Relaxed surfaces of RhPdAl2 (Fm-3m)

Miller indices refer to the conventional cell with roughly a = 6.0 Å. A slab's termination, or an adsorbate's site, needn't be the most stable one. Unless it was free, the lattice is the bulk crystal's, which may come from another functional.

A (110) slab (14 Al, 7 Pd and 7 Rh atoms), relaxed in r2SCAN:
28
Lattice="4.2668 0 0 0 6.0342 0 0 0 27.1405" pbc="T T F"
Al 2.133 1.468 7.102
Al 2.133 4.567 7.102
Rh 0 0 7.315
Pd 0 3.017 7.253
Al 0 1.509 9.278
Al 0 4.525 9.278
Pd 2.133 0 9.378
Rh 2.133 3.017 9.37
Pd 0 3.017 11.422
Rh 0 0 11.453
Al 2.133 1.514 11.451
Al 2.133 4.52 11.451
Pd 2.133 0 13.57
Al 0 1.516 13.57
Rh 2.133 3.017 13.57
Al 0 4.518 13.57
Rh 0 0 15.687
Al 2.133 1.514 15.69
Pd 0 3.017 15.719
Al 2.133 4.52 15.69
Pd 2.133 0 17.762
Rh 2.133 3.017 17.771
Al 0 1.509 17.862
Al 0 4.525 17.862
Rh 0 0 19.826
Pd 0 3.017 19.888
Al 2.133 1.468 20.039
Al 2.133 4.567 20.039

A (111) slab (16 Al, 8 Pd and 8 Rh atoms), relaxed in r2SCAN:
32
Lattice="4.2668 0 0 0 7.3904 0 0 0 28.2754" pbc="T T F"
Pd 0 2.469 7.469
Al 2.133 1.213 8.023
Al 0 4.925 8.106
Rh 2.133 3.725 9.009
Rh 0 7.365 9.015
Al 2.133 6.164 9.529
Al 0 2.464 9.843
Pd 2.133 1.21 10.695
Pd 0 4.946 10.701
Al 2.133 3.7 11.508
Al 0 7.384 11.53
Rh 0 2.468 12.406
Rh 2.133 6.15 12.388
Al 2.133 1.223 13.268
Al 0 4.936 13.298
Pd 0 0.009 14.147
Pd 2.133 3.686 14.128
Al 0 2.473 15.007
Al 2.133 6.15 14.978
Rh 2.133 1.227 15.869
Rh 0 4.935 15.888
Al 2.133 3.701 16.746
Al 0 7.386 16.767
Pd 0 2.485 17.58
Pd 2.133 6.139 17.575
Al 2.133 1.231 18.432
Al 0 4.922 18.746
Rh 2.133 3.72 19.26
Rh 0 7.36 19.267
Al 2.133 6.161 20.17
Al 0 2.482 20.252
Pd 2.133 1.226 20.806

A (331) slab (32 Al, 16 Pd and 16 Rh atoms), relaxed in r2SCAN:
64
Lattice="8.5336 0 0 2.1334 9.2993 0 0 0 25.4147" pbc="T T F"
Pd 4.265 2.735 7.44
Al 2.144 1.376 7.631
Al 6.389 1.381 7.63
Al 4.266 7.826 8.114
Al 8.534 7.825 8.105
Rh 6.401 9.221 8.061
Rh 2.131 9.26 8.072
Pd 2.122 6.369 8.622
Pd 6.411 6.373 8.635
Al 4.265 4.885 8.767
Al 8.534 4.863 8.834
Rh 2.114 3.436 9.328
Rh 6.419 3.449 9.323
Al 8.532 2.049 9.37
Al 4.268 1.915 9.669
Pd 2.104 0.504 10.061
Pd 6.429 0.507 10.059
Al 2.133 8.304 10.302
Al 6.4 8.312 10.298
Rh 4.263 6.859 10.666
Rh 8.536 6.869 10.677
Al 2.134 5.401 10.93
Al 6.4 5.397 10.953
Pd 4.263 3.943 11.337
Pd 8.537 3.917 11.322
Al 2.125 2.459 11.669
Al 6.409 2.47 11.664
Rh 4.275 0.986 12.069
Rh 8.526 0.986 12.072
Al 4.261 8.796 12.389
Al 8.539 8.803 12.396
Pd 2.135 7.333 12.713
Pd 6.399 7.351 12.702
Al 4.273 5.887 13.026
Al 8.528 5.88 13.018
Rh 2.126 4.398 13.346
Rh 6.408 4.397 13.343
Al 4.275 2.925 13.746
Al 8.525 2.914 13.751
Pd 2.137 1.441 14.078
Pd 6.396 1.467 14.093
Al 2.134 9.286 14.462
Al 6.399 9.282 14.485
Rh 4.27 7.824 14.749
Rh 8.531 7.815 14.738
Al 2.134 6.371 15.117
Al 6.4 6.379 15.113
Pd 4.296 4.88 15.354
Pd 8.505 4.877 15.356
Al 2.132 3.469 15.745
Al 6.402 3.334 16.045
Rh 4.286 1.948 16.087
Rh 8.515 1.935 16.092
Al 2.135 0.499 16.648
Al 6.399 0.52 16.58
Pd 2.122 8.311 16.78
Pd 6.412 8.314 16.793
Rh 6.402 5.423 17.343
Al 4.268 6.857 17.301
Al 8.533 6.858 17.31
Rh 2.132 5.462 17.354
Al 4.256 4.008 17.784
Al 8.545 4.003 17.784
Pd 2.135 2.649 17.974

A (221) slab (22 Al, 11 Pd and 11 Rh atoms), relaxed in r2SCAN:
44
Lattice="4.2668 0 0 0 12.8005 0 0 0 25.4027" pbc="T T F"
Al 2.133 1.367 7.399
Rh 0 0.015 7.899
Pd 2.133 6.248 7.908
Al 2.133 11.395 8.069
Al 0 4.931 8.189
Pd 0 10.008 8.724
Rh 2.133 3.505 8.839
Al 0 2.191 9.044
Al 2.133 8.528 9.038
Rh 0 7.166 9.715
Pd 2.133 0.737 9.852
Al 2.133 5.716 10.224
Al 0 12.097 10.208
Rh 2.133 10.713 10.701
Pd 0 4.276 10.762
Al 0 9.275 11.127
Al 2.133 2.849 11.256
Pd 2.133 7.882 11.657
Rh 0 1.43 11.776
Al 0 6.427 12.146
Al 2.133 12.781 12.261
Rh 2.133 4.978 12.701
Pd 0 11.378 12.701
Al 2.133 9.975 13.142
Al 0 3.529 13.257
Rh 0 8.526 13.627
Pd 2.133 2.074 13.746
Al 2.133 7.107 14.147
Al 0 0.681 14.275
Pd 0 5.68 14.64
Rh 2.133 12.043 14.702
Al 2.133 4.24 15.178
Al 0 10.659 15.195
Pd 2.133 9.219 15.551
Rh 0 2.789 15.687
Al 2.133 1.428 16.365
Al 0 7.765 16.359
Rh 2.133 6.451 16.564
Pd 0 12.748 16.679
Al 0 5.024 17.214
Al 2.133 11.361 17.334
Pd 2.133 3.708 17.495
Rh 0 9.941 17.504
Al 2.133 8.589 18.004
